Relaxed structures: amorphous Al34Hf29La19Mg18 oxide

A learned potential made each cell by melting and quenching, and DFT then relaxed it at 0 K.

A cell of the glass, with its volume free (Al13Hf11La7Mg7O59), relaxed in r2SCAN+rVV10:
97
Lattice="10.6776 0 0 0 10.6776 0 0 0 10.6776" pbc="T T T"
Al 9.965 4.292 0.026
Hf 5.889 7.738 0.023
O 5.831 10.037 0.085
La 6.945 1.44 0.359
O 4.783 2.291 0.685
O 3.51 4.781 0.678
O 3.028 0.08 0.822
Al 2.068 3.81 0.982
O 0.787 4.955 0.96
O 5.889 5.91 0.993
Al 8.569 8.518 1.038
O 8.777 10.268 1.012
O 9.584 7.114 1.415
O 1.519 8.044 1.582
O 9.349 3.745 1.708
Al 3.622 1.504 1.757
Mg 3.314 8.967 1.812
O 7.097 8.02 1.895
O 0.423 0.152 2.033
La 7.895 5.533 2.162
O 2.378 2.727 2.336
Mg 0.673 6.395 2.32
Hf 4.482 5.646 2.373
O 7.699 1.639 2.576
Al 0.876 9.275 2.665
O 4.513 7.739 2.757
Hf 9.076 0.218 2.905
O 2.524 5.679 3.201
O 4.156 0.824 3.274
Al 9.627 3.234 3.361
O 4.573 3.865 3.467
O 10.002 9.142 3.499
O 2.273 9.364 3.708
O 6.065 6.024 3.754
Hf 6.345 8.12 3.805
O 7.438 9.906 3.828
O 0.422 4.174 3.908
O 10.178 1.648 3.951
Hf 2.637 3.816 4.119
O 8.244 3.928 4.229
La 6.163 1.244 4.359
O 0.292 6.937 4.382
Mg 2.655 0.391 4.529
O 8.106 7.349 4.836
Al 9.711 8.133 4.841
La 2.941 7.476 5.011
Mg 5.649 4.598 5.123
Al 0.237 5.378 5.143
O 2.004 2.226 5.229
O 5.098 8.566 5.353
O 3.807 5.11 5.601
Al 0.189 1.701 5.665
O 6.388 2.854 5.989
Al 8.08 3.617 6.039
O 9.508 5.193 6.102
O 1.014 0.171 6.182
O 3.754 0.283 6.165
O 9.136 2.06 6.172
Al 8.192 6.351 6.299
O 1.407 5.006 6.377
O 6.451 0.09 6.518
O 6.906 5.214 6.513
O 9.763 8.735 6.457
Al 4.999 9.8 6.607
O 2.096 7.995 7.027
Al 2.995 4.764 7.103
Hf 2.514 1.369 7.358
O 0.604 2.417 7.466
O 3.447 3.13 7.514
Hf 0.693 9.261 7.607
Mg 5.987 1.85 7.673
Mg 10.603 4.416 7.669
O 8.542 3.773 7.889
O 8.308 6.872 7.933
La 7.842 9.422 8.049
O 5.072 9.234 8.242
Hf 9.289 1.882 8.254
O 9.956 10.658 8.54
Hf 7.098 5.153 8.719
O 2.132 10.491 8.719
O 7.506 1.11 8.768
O 4.317 1.318 8.8
O 3.243 5.235 8.751
O 5.951 3.517 9.068
O 5.854 6.617 9.12
O 0.02 5.331 9.32
O 0.237 8.202 9.269
Hf 4.008 3.414 9.628
Mg 9.429 6.876 9.581
Hf 4.106 10.183 9.729
La 1.958 6.751 9.955
O 9.895 2.575 10.057
O 7.901 8.198 10.119
O 2.159 2.674 10.297
O 8.342 5.157 10.348
La 0.696 0.655 10.567
O 3.872 8.239 10.632

A cell of the glass, with its volume free (Al13Hf11La7Mg7O59), relaxed in r2SCAN+rVV10:
97
Lattice="10.6739 0 0 0 10.6739 0 0 0 10.6739" pbc="T T T"
O 5.494 8.378 0.088
O 2.489 8.008 0.247
O 8.211 7.006 0.25
Hf 6.166 6.431 0.413
La 4.546 2.05 0.464
O 4.275 10.437 0.653
O 10.647 1.171 0.754
O 10.06 4.438 0.83
O 4.134 5.712 0.757
Al 1.592 0.472 0.953
O 8.563 9.963 1.284
O 6.783 2.206 1.354
O 0.053 7.263 1.406
O 6.819 4.891 1.547
O 2.42 1.918 1.606
Al 5.075 9.074 1.74
Mg 1.65 8.24 1.998
Al 9.978 0.102 2.134
O 1.049 10.082 2.229
Mg 7.366 0.61 2.348
O 6.2 7.496 2.323
Mg 3.546 5.183 2.509
La 8.805 7.825 2.594
O 3.607 8.564 2.555
O 4.414 3.427 2.729
Mg 10.262 4.571 2.712
O 5.855 10.189 2.852
O 9.041 1.333 2.994
Hf 6.528 3.466 3.008
O 1.669 4.622 3.185
Hf 2.52 2.584 3.582
O 8.528 3.818 3.555
O 9.672 9.623 3.685
Al 6.064 6.665 3.84
O 9.998 6.143 3.934
O 4.292 6.361 3.994
O 1.661 7.564 4.01
O 6.491 1.769 4.111
Al 3.379 7.89 4.107
O 0.74 1.845 4.167
O 6.292 4.998 4.435
O 3.378 1.057 4.543
Hf 5.277 0.268 4.647
Hf 9.456 2.263 4.682
O 7.447 7.306 4.746
Mg 8.444 5.294 4.914
Hf 1.045 5.781 4.891
La 1.022 10.101 5.015
O 3.076 3.769 5.249
O 10.406 4.039 5.325
O 3.855 9.044 5.337
Mg 8.676 9.566 5.416
O 6.715 9.841 5.541
Hf 4.54 5.029 5.812
O 9.563 0.629 5.968
O 2.849 6.401 6.161
O 10.204 8.55 6.167
O 8.327 2.864 6.499
Al 7.175 7.222 6.549
O 5.483 6.773 6.559
O 5.431 1.065 6.659
O 5.892 3.787 6.735
O 8.549 6.106 6.776
O 0.436 5.938 6.901
O 1.521 0.546 7.097
Hf 3.82 7.971 7.129
La 3.107 2.165 7.183
Al 6.722 2.224 7.249
Al 9.959 7.232 7.25
Al 6.365 10.127 7.267
Hf 9.9 4.068 7.375
O 7.436 8.591 7.606
Al 9.311 0.949 7.721
O 1.145 3.576 7.788
O 3.878 4.626 7.804
Mg 2.065 5.362 7.894
O 7.56 0.62 7.976
O 2.242 8.832 8.062
O 4.895 9.51 8.108
Al 5.473 4.26 8.427
Al 1.151 10.163 8.454
O 9.625 2.407 8.685
O 10.102 10.36 8.663
O 6.157 2.703 8.985
O 3.881 7.079 8.969
O 10.057 7.639 8.955
O 9.419 4.948 9.079
O 3.136 2.555 9.491
O 6.385 5.301 9.455
La 8.386 9.16 9.742
Hf 3.682 9.188 9.832
O 1.537 5.566 9.865
O 2.022 10.596 9.972
La 0.925 3.013 10.13
Al 2.984 6.448 10.34
La 8.025 3.534 10.449
Hf 10.245 6.266 10.437

A cell of the glass, with its volume free (Al13Hf11La7Mg7O59), relaxed in r2SCAN+rVV10:
97
Lattice="10.7338 0 0 0 10.7338 0 0 0 10.7338" pbc="T T T"
Mg 1.847 4.177 0.108
Mg 10.019 1.513 0.283
O 0.095 3.265 0.314
O 0.924 0.403 0.451
O 5.92 5.332 0.612
La 7.982 6.678 0.59
Mg 6.952 3.653 0.907
O 8.892 10.696 0.888
Mg 10.431 9.579 0.966
O 3.767 1.359 1.164
O 10.11 5.746 1.179
Al 2.636 10.634 1.183
O 6.552 8.427 1.339
O 8.625 2.414 1.531
O 1.588 7.493 1.7
O 4.047 9.55 1.815
O 6.453 0.553 1.852
O 1.951 4.571 2.029
La 4.137 5.549 2.043
O 9.58 8.124 2.031
Hf 9.92 3.98 2.103
Al 0.089 6.848 2.398
O 5.618 3.206 2.483
O 7.95 4.651 2.589
Al 4.591 1.766 2.735
O 1.955 10.706 2.845
Hf 8.241 0.858 2.879
Hf 5.814 9.348 2.967
O 0.262 2.64 3.277
O 10.073 10.631 3.32
O 4.813 7.598 3.451
Al 0.723 0.96 3.637
Al 9.408 8.926 3.61
O 7.771 9.736 3.571
Al 6.847 3.725 3.694
O 10.693 5.481 3.704
La 2.637 8.599 3.675
O 3.165 2.393 3.781
O 4.848 0.518 4.002
Hf 1.898 4.019 4.005
O 0.375 7.997 4.025
O 7.75 2.285 4.217
O 3.434 5.255 4.173
O 8.86 7.609 4.731
Al 3.283 1.041 5.02
Al 10.378 6.68 5.015
O 6.01 4.29 5.109
O 1.409 1.007 5.27
O 6.211 8.8 5.46
La 4.983 6.445 5.564
O 3.32 10.085 5.672
O 1.425 4.458 5.906
O 2.652 7.328 5.865
Al 7.729 8.08 5.968
O 9.485 0.88 6.094
Mg 8.265 2.272 6.14
O 3.753 2.007 6.518
O 7.201 6.489 6.458
Mg 5.372 3.19 6.579
Al 0.312 0.634 6.65
O 10.692 6.583 6.722
La 5.746 10.489 6.993
Hf 2.642 8.857 7.08
O 6.68 1.881 7.309
O 8.611 8.836 7.27
O 8.452 3.81 7.433
Hf 1.936 5.66 7.428
O 0.796 9.81 7.463
O 3.913 5.803 7.696
Al 2.594 2.279 7.859
O 0.955 1.575 8.021
O 4.319 8.987 8.029
Hf 7.574 5.598 8.141
Hf 10.191 8.055 8.127
O 5.938 4.16 8.269
O 1.656 7.598 8.328
O 2.137 3.855 8.399
Al 7.273 2.878 8.783
La 10.288 3.857 8.886
O 9.133 6.506 8.958
O 3.354 1.352 9.18
O 6.282 6.754 9.251
O 6.437 10.206 9.335
Mg 1.58 0.121 9.351
O 8.579 1.728 9.495
Hf 4.797 5.354 9.523
O 1.1 5.642 9.635
O 7.977 4.276 9.926
O 10.624 8.528 10.062
O 6.073 2.273 10.26
La 4.925 8.726 10.334
Al 4.272 2.185 10.427
Hf 1.66 7.452 10.398
O 2.58 9.422 10.399
O 3.589 6.698 10.529
Hf 7.296 0.602 10.628
O 3.792 3.866 10.586

A cell of the glass, with its volume free (Al14Hf11La8Mg7O62), relaxed in r2SCAN+rVV10:
102
Lattice="10.837 0 0 0 10.837 0 0 0 10.837" pbc="T T T"
O 1.08 0.087 0.27
Hf 4.984 2.685 0.283
Hf 10.267 6.635 0.265
O 3.81 0.989 0.565
La 5.521 7.439 0.628
O 6.608 1.296 0.726
O 3.308 3.806 1.058
O 8.292 5.242 1.373
La 1.961 8.753 1.35
O 9.21 10.189 1.399
Mg 2.002 2.25 1.465
O 0.228 4.96 1.503
O 5.418 9.652 1.51
Al 10.726 0.271 1.593
Hf 9.645 3.505 1.583
O 0.025 1.958 1.99
O 0.027 7.453 2.022
O 5.777 3.345 2.061
Mg 4.107 0.228 2.406
Al 6.798 1.923 2.374
O 8.034 7.743 2.543
O 5.649 6.481 2.696
O 8.376 2.534 2.804
O 0.461 10.044 2.912
O 2.521 1.232 3.079
O 3.255 9.347 3.126
Hf 7.465 5.794 3.202
O 2.504 6.686 3.164
Hf 9.684 8.769 3.166
O 5.853 0.764 3.333
La 4.163 4.603 3.263
Hf 0.7 5.713 3.445
La 6.344 9.199 3.598
O 1.595 3.886 3.704
O 9.493 5.177 3.788
Al 3.148 7.969 4.252
O 8.604 9.866 4.404
Mg 2.043 10.454 4.424
Al 2.329 2.363 4.498
O 4.107 2.688 4.464
O 6.346 4.76 4.635
O 10.357 7.427 4.608
La 9.678 2.285 4.867
O 4.762 8.007 4.967
O 7.593 6.888 5.109
O 7.286 2.166 5.225
O 1.133 1.142 5.326
Hf 5.338 1.32 5.266
O 1.88 8.493 5.315
Al 9.2 6.085 5.426
O 3.873 0.004 5.536
O 3.825 5.529 5.739
O 1.063 5.741 5.677
Hf 5.636 6.34 5.888
O 6.484 10.349 5.926
O 8.929 4.392 6.135
Al 8.233 10.22 6.103
Al 0.592 7.507 6.162
O 2.275 3.089 6.252
Al 2.406 4.809 6.431
O 9.222 0.749 6.451
Hf 7.152 3.483 6.69
Mg 4.899 9.495 6.663
Al 1.395 1.673 7.023
O 5.293 2.503 6.974
O 9.813 6.703 6.967
O 10.738 2.578 7.385
O 6.393 5.225 7.447
O 8.817 9.207 7.383
O 5.436 7.633 7.471
O 1.012 8.187 7.766
La 10.492 4.714 8.017
Al 9.553 1.326 8.09
O 8.2 2.605 8.119
O 2.088 5.11 8.156
O 2.637 1.378 8.326
Al 4.252 2.093 8.307
La 7.761 7.477 8.337
O 0.366 0.429 8.395
Mg 10.486 9.381 8.428
O 4.377 9.858 8.526
La 3.118 7.823 8.6
Mg 5.401 5.062 9.143
O 4.018 3.537 9.331
O 5.451 1.367 9.386
O 8.846 0.439 9.546
Al 1.423 1.136 9.681
O 9.193 5.66 9.687
Mg 7.525 1.95 9.884
O 6.474 3.729 10.147
O 3.968 6.058 10.106
O 6.781 6.216 10.079
Hf 2.461 4.656 10.178
O 9.65 8.445 10.153
O 6.915 9.274 10.158
O 1.366 2.823 10.299
Hf 5.105 10.408 10.331
O 1.211 6.443 10.359
Al 7.831 4.789 10.528
Al 8.549 9.876 10.596
O 8.941 3.242 10.667
O 3.63 8.799 10.688

A cell of the glass, with its volume free (Al13Hf12La7Mg7O61), relaxed in r2SCAN+rVV10:
100
Lattice="10.773 0 0 0 10.773 0 0 0 10.773" pbc="T T T"
O 2.471 5.947 0.006
Mg 0.401 5.641 0.052
La 6.704 6.015 0.205
Mg 3.892 2.629 0.265
O 0.249 7.622 0.323
Mg 9.321 8.702 0.393
O 5.19 9.872 0.505
Al 8.74 3.432 0.587
O 0.315 1.338 0.705
O 2.634 8.754 0.736
O 2.839 0.981 0.77
Al 7.769 0.572 1.132
O 7.868 7.722 1.136
Hf 1.117 3.122 1.423
Al 3.443 5.563 1.479
O 8.293 4.791 1.589
O 8.563 2.073 1.66
Al 2.492 10.292 1.662
O 3.065 3.818 1.785
O 0.314 4.892 1.917
Al 1.18 7.86 1.881
O 8.714 10.019 1.909
O 5.113 5.864 2.009
O 6.311 0.926 2.146
Al 5.405 10.223 2.235
O 2.456 6.665 2.528
O 1.106 9.606 2.531
Al 7.801 8.493 2.749
O 3.769 10.435 2.882
O 10.588 7.272 3.013
Mg 7.164 2.472 3.11
O 1.379 2.128 3.179
Hf 9.462 5.381 3.168
La 10.257 0.603 3.323
O 6.269 9.185 3.282
O 5.521 3.478 3.368
La 3.776 2.142 3.509
O 7.54 6.723 3.487
Hf 5.95 5.35 3.828
O 10.144 3.696 3.969
O 7.771 4.21 4.186
Al 2.514 6.319 4.257
O 8.644 8.76 4.417
O 8.034 1.41 4.575
O 4.149 5.777 4.708
O 1.878 7.801 4.918
Hf 10.637 8.087 4.897
Mg 0.998 3.29 5.024
La 3.075 9.741 5.101
O 9.519 6.316 5.227
Al 7.915 7.184 5.202
O 1.592 5.225 5.272
O 0.253 9.984 5.295
O 4.689 0.865 5.381
Hf 8.884 3.04 5.445
O 10.523 1.718 5.535
O 2.923 2.971 5.532
O 6.682 5.967 5.832
La 6.813 10.376 5.751
O 4.944 8.897 5.955
Mg 3.355 4.81 6.237
O 2.178 0.509 6.638
O 10.37 3.941 6.653
Mg 0.313 5.726 6.713
O 7.809 7.998 6.801
Hf 3.747 1.753 6.941
Hf 0.09 0.396 6.984
O 10.763 7.715 7.1
O 7.837 3.535 7.21
Al 7.464 5.264 7.253
O 8.889 10.763 7.356
La 5.259 7.576 7.742
O 5.705 1.551 7.814
O 4.054 3.679 7.768
O 3.094 6.279 7.782
Al 9.147 7.592 7.852
O 8.928 5.845 8.119
O 6.413 9.769 8.292
O 0.09 2.02 8.448
O 6.248 5.375 8.475
Hf 9.834 3.816 8.585
O 0.724 5.215 8.762
Al 8.095 10.101 8.78
O 0.807 10.262 8.849
O 3.371 1.139 8.931
Hf 5.985 3.294 8.915
La 1.573 8.116 9.042
O 3.784 9.245 9.055
Hf 2.915 4.807 9.189
O 8.99 8.628 9.237
Hf 5.185 0.209 9.402
Hf 1.429 1.18 9.811
O 7.879 3.569 9.824
O 7.751 0.226 10.216
O 2.067 3.16 10.213
O 4.636 4.3 10.234
O 4.971 7.186 10.181
O 5.588 1.93 10.386
O 10.295 3.798 10.623
Al 4.173 8.594 10.665

A cell of the glass, with its volume free (Al12Hf11La8Mg7O59), relaxed in r2SCAN+rVV10:
97
Lattice="10.77 0 0 0 10.77 0 0 0 10.77" pbc="T T T"
O 0.928 1.474 0.029
O 5.59 1.66 0.146
Al 4.803 3.278 0.109
Hf 1.194 3.696 0.378
Hf 5.552 8.171 0.35
Hf 8.906 5.807 0.511
O 3.643 8.981 0.592
O 2.375 5.229 1.113
O 9.83 7.557 1.068
O 10.616 5.142 1.43
O 5.282 6.485 1.54
Hf 1.075 6.897 1.594
O 9.76 0.999 1.702
O 2.611 0.479 1.757
O 4.805 3.912 1.774
Al 0.843 1 1.889
O 6.657 8.716 1.918
Al 2.844 9.53 2.111
O 1.237 2.754 2.238
Al 3.79 5.441 2.176
O 1.205 8.922 2.153
La 7.139 0.386 2.275
O 7.5 2.746 2.273
O 8.083 6.164 2.538
O 3.011 7.073 2.645
Mg 3.205 2.143 2.732
Al 6.579 7.093 2.685
La 9.621 3.245 2.848
Al 5.99 3.26 2.991
O 5.125 1.712 3.217
O 3.876 9.55 3.54
O 0.591 0.469 3.619
O 0.324 6.649 3.623
O 3.4 4.657 3.843
Al 9.309 6.407 3.863
Al 3.98 7.86 3.894
O 5.593 7.19 4.112
La 0.098 9.087 4.32
O 6.395 4.18 4.42
O 7.025 10.663 4.468
O 2.62 1.86 4.623
O 9.202 4.863 4.673
O 9.409 2.168 4.922
O 8.945 7.755 4.895
Al 2.871 3.534 5.137
Mg 1.71 5.968 5.08
La 4.915 0.509 5.192
O 0.915 3.667 5.225
Hf 0.577 1.55 5.309
O 3.166 7.277 5.313
Mg 7.925 3.474 5.666
La 5.094 5.522 5.711
Mg 8.233 0.519 5.936
Al 10.327 4.509 6.005
O 1.692 9.415 6.038
O 4.369 2.979 6.131
O 10.161 10.7 6.1
O 6.905 1.895 6.328
O 2.798 4.83 6.426
O 0.143 6.083 6.522
Al 2.939 8.384 6.675
O 4.563 9.129 6.709
Mg 9.05 7.273 6.782
Al 5.748 2.784 7.207
O 9.247 3.897 7.153
O 1.366 1.406 7.25
O 6.399 4.419 7.445
O 7.084 7.092 7.521
Hf 0.679 10.229 7.682
O 7.3 10.212 7.772
O 2.451 7.25 7.906
O 10.391 8.305 7.931
Hf 5.996 8.733 7.973
La 2.806 3.29 8.138
O 5.008 1.673 8.367
Hf 0.714 6.433 8.543
O 2.4 9.792 8.723
Mg 8.915 3.889 9.004
O 8.203 2.053 9.122
Hf 6.312 5.687 9.102
O 1.22 4.557 9.197
Hf 6.703 0.808 9.341
O 4.918 7.327 9.256
O 10.297 10.666 9.256
O 9.606 6.094 9.387
O 4.823 4.455 9.577
Mg 2.92 8.067 9.623
O 5.597 9.784 9.738
La 9.24 8.726 9.985
La 3.336 0.475 10.215
O 7.519 4.662 10.266
O 1.265 7.315 10.333
O 7.28 7.256 10.37
Hf 9.635 1.347 10.461
O 3.085 2.833 10.606
O 9.91 3.381 10.691
O 8.004 10.75 10.728
